Relaxed structures from a DFT study of B on C's site next to interstitial H in SiC (P63mc)

They can include metastable forms and reference structures, such as a clean host or a free molecule. Learned potentials proposed many of the starting structures, and made any amorphous part.

A periodic cell (BC79HSi80, charge -2), relaxed in r2SCAN:
161
Lattice="-6.1558 10.6621 0 7.6947 -2.6655 -10.0771 -12.3115 -5.3311 0" pbc="T T T"
Si -6.147 -5.336 -10.059
Si -0.009 -5.338 -10.052
Si -7.693 -2.667 -10.073
Si -4.619 -2.667 -10.074
Si -1.539 -2.671 -10.074
Si 1.535 -2.668 -10.073
Si -6.164 0.003 -10.07
Si -3.082 0 -10.073
Si 0.003 0 -10.075
Si 3.084 0 -10.072
Si -4.621 2.67 -10.07
Si -1.538 2.665 -10.074
Si 1.546 2.667 -10.072
Si -3.081 5.332 -10.073
Si 0.004 5.332 -10.074
Si 3.079 5.328 -10.074
C -10.822 2.642 -8.254
C -7.649 2.644 -8.252
C -6.13 -5.347 -8.178
C -3.084 -5.251 -8.244
C -7.692 -2.67 -8.188
C -4.626 -2.654 -8.186
C -1.535 -2.653 -8.185
C 1.531 -2.668 -8.186
C 4.606 -2.666 -8.191
C -9.233 -0.004 -8.214
C -6.158 -0.002 -8.184
C -3.08 0.002 -8.184
C 0.002 0.003 -8.186
C 3.082 -0.004 -8.185
C -4.608 2.669 -8.185
C -1.536 2.665 -8.186
C 1.541 2.666 -8.187
C -6.183 5.316 -8.172
C -3.082 5.331 -8.186
C -0.003 5.325 -8.188
Si -6.152 -3.574 -7.559
Si -0.011 -3.573 -7.558
Si -3.083 -3.538 -7.571
Si -7.711 -0.882 -7.557
Si -4.628 -0.886 -7.556
Si -1.538 -0.886 -7.558
Si 1.541 -0.891 -7.559
Si 4.638 -0.886 -7.56
Si -9.235 1.842 -7.564
Si -6.158 1.781 -7.562
Si -3.078 1.781 -7.556
Si 0.005 1.78 -7.558
Si 3.081 1.776 -7.56
Si -4.639 4.448 -7.556
Si -1.539 4.444 -7.558
Si 1.554 4.453 -7.557
Si -3.083 7.11 -7.559
Si -0.002 7.11 -7.566
Si -4.501 -6.28 -7.525
Si -7.819 4.382 -7.523
H -9.233 3.592 -6.963
C -7.702 -6.218 -5.661
C -9.235 -3.557 -5.664
C -6.16 -3.555 -5.66
C -3.083 -3.55 -5.666
C -10.786 -0.918 -5.662
C -7.686 -0.916 -5.662
C -4.62 -0.887 -5.661
C -1.543 -0.889 -5.663
C 1.536 -0.886 -5.664
C -12.346 1.782 -5.667
C -6.124 1.783 -5.663
C -3.068 1.779 -5.662
C -0.002 1.767 -5.664
C -4.611 4.447 -5.658
C -1.538 4.443 -5.664
C -6.156 7.12 -5.661
C -3.091 7.111 -5.664
B -9.236 1.761 -5.641
C -10.804 4.474 -5.632
C -7.665 4.478 -5.629
Si -6.162 -5.324 -5.034
Si -7.69 -2.668 -5.044
Si -4.621 -2.667 -5.043
Si -1.546 -2.669 -5.045
Si -12.303 0.008 -5.049
Si -9.234 -0.024 -5.018
Si -6.166 0.007 -5.047
Si -3.082 0 -5.043
Si -0.004 -0.003 -5.042
Si 3.078 0.001 -5.042
Si -10.789 2.677 -5.021
Si -7.681 2.678 -5.02
Si -4.61 2.667 -5.041
Si -1.534 2.667 -5.045
Si 1.535 2.659 -5.042
Si -9.236 5.324 -5.034
Si -6.149 5.343 -5.033
Si -3.076 5.332 -5.042
Si -4.622 7.999 -5.044
Si -1.547 7.996 -5.044
C -9.235 -5.331 -3.153
C -10.774 -2.67 -3.151
C -7.696 -2.668 -3.153
C -12.31 0.002 -3.154
C -6.16 0 -3.15
C -3.082 -0.001 -3.154
C -0.004 -0.003 -3.155
C -13.854 2.667 -3.151
C -1.538 2.667 -3.159
C -3.073 5.331 -3.152
C -7.699 7.994 -3.153
C -4.618 7.996 -3.157
C -4.62 -2.666 -3.149
C -9.235 -0.025 -3.114
C -10.793 2.673 -3.113
C -7.676 2.674 -3.112
C -4.612 2.667 -3.147
C -12.319 5.334 -3.141
C -9.235 5.333 -3.138
C -6.147 5.336 -3.14
Si -10.775 -4.444 -2.519
Si -7.693 -4.439 -2.518
Si -12.311 -1.775 -2.525
Si -9.23 -1.784 -2.507
Si -6.161 -1.777 -2.518
Si -3.08 -1.779 -2.52
Si -13.846 0.891 -2.52
Si -10.768 0.889 -2.516
Si -7.701 0.89 -2.516
Si -4.622 0.889 -2.521
Si -1.543 0.891 -2.526
Si -9.234 3.548 -2.516
Si -15.391 3.552 -2.523
Si -12.317 3.557 -2.504
Si -6.15 3.557 -2.505
Si -3.073 3.554 -2.517
Si -10.775 6.217 -2.516
Si -7.693 6.216 -2.516
Si -4.612 6.219 -2.518
Si -6.158 8.88 -2.524
C -10.775 -4.441 -0.632
C -12.317 -1.773 -0.638
C -9.227 -1.783 -0.623
C -6.16 -1.779 -0.62
C -13.85 0.891 -0.624
C -10.774 0.887 -0.616
C -7.694 0.888 -0.617
C -4.62 0.888 -0.625
C -1.548 0.893 -0.643
C -15.391 3.55 -0.639
C -12.319 3.558 -0.61
C -9.234 3.554 -0.615
C -6.147 3.557 -0.611
C -3.072 3.552 -0.623
C -13.844 6.224 -0.635
C -10.772 6.22 -0.62
C -7.692 6.218 -0.621
C -4.612 6.216 -0.63
C -9.234 8.884 -0.624
C -6.156 8.878 -0.64
Si -10.774 -2.652 -0.009
Si -3.078 0.002 0
Si -0.013 -0.003 -0.016
Si -15.38 5.33 -0.014
